Relaxed crystal structures

Rb2Zn3SiP4 (Ibam), relaxed in r2SCAN+rVV10:
{"group": "Ibam", "cell": {"a": 5.597, "b": 11.113, "c": 14.202}, "sites": [["Rb", "8j", 0.2302, 0.3719, 0], ["Si", "4a", 0, 0, 0.25], ["Zn", "4b", 0.5, 0, 0.25], ["Zn", "8g", 0, 0.2613, 0.25], ["P", "16k", 0.223, 0.1175, 0.1522]]}
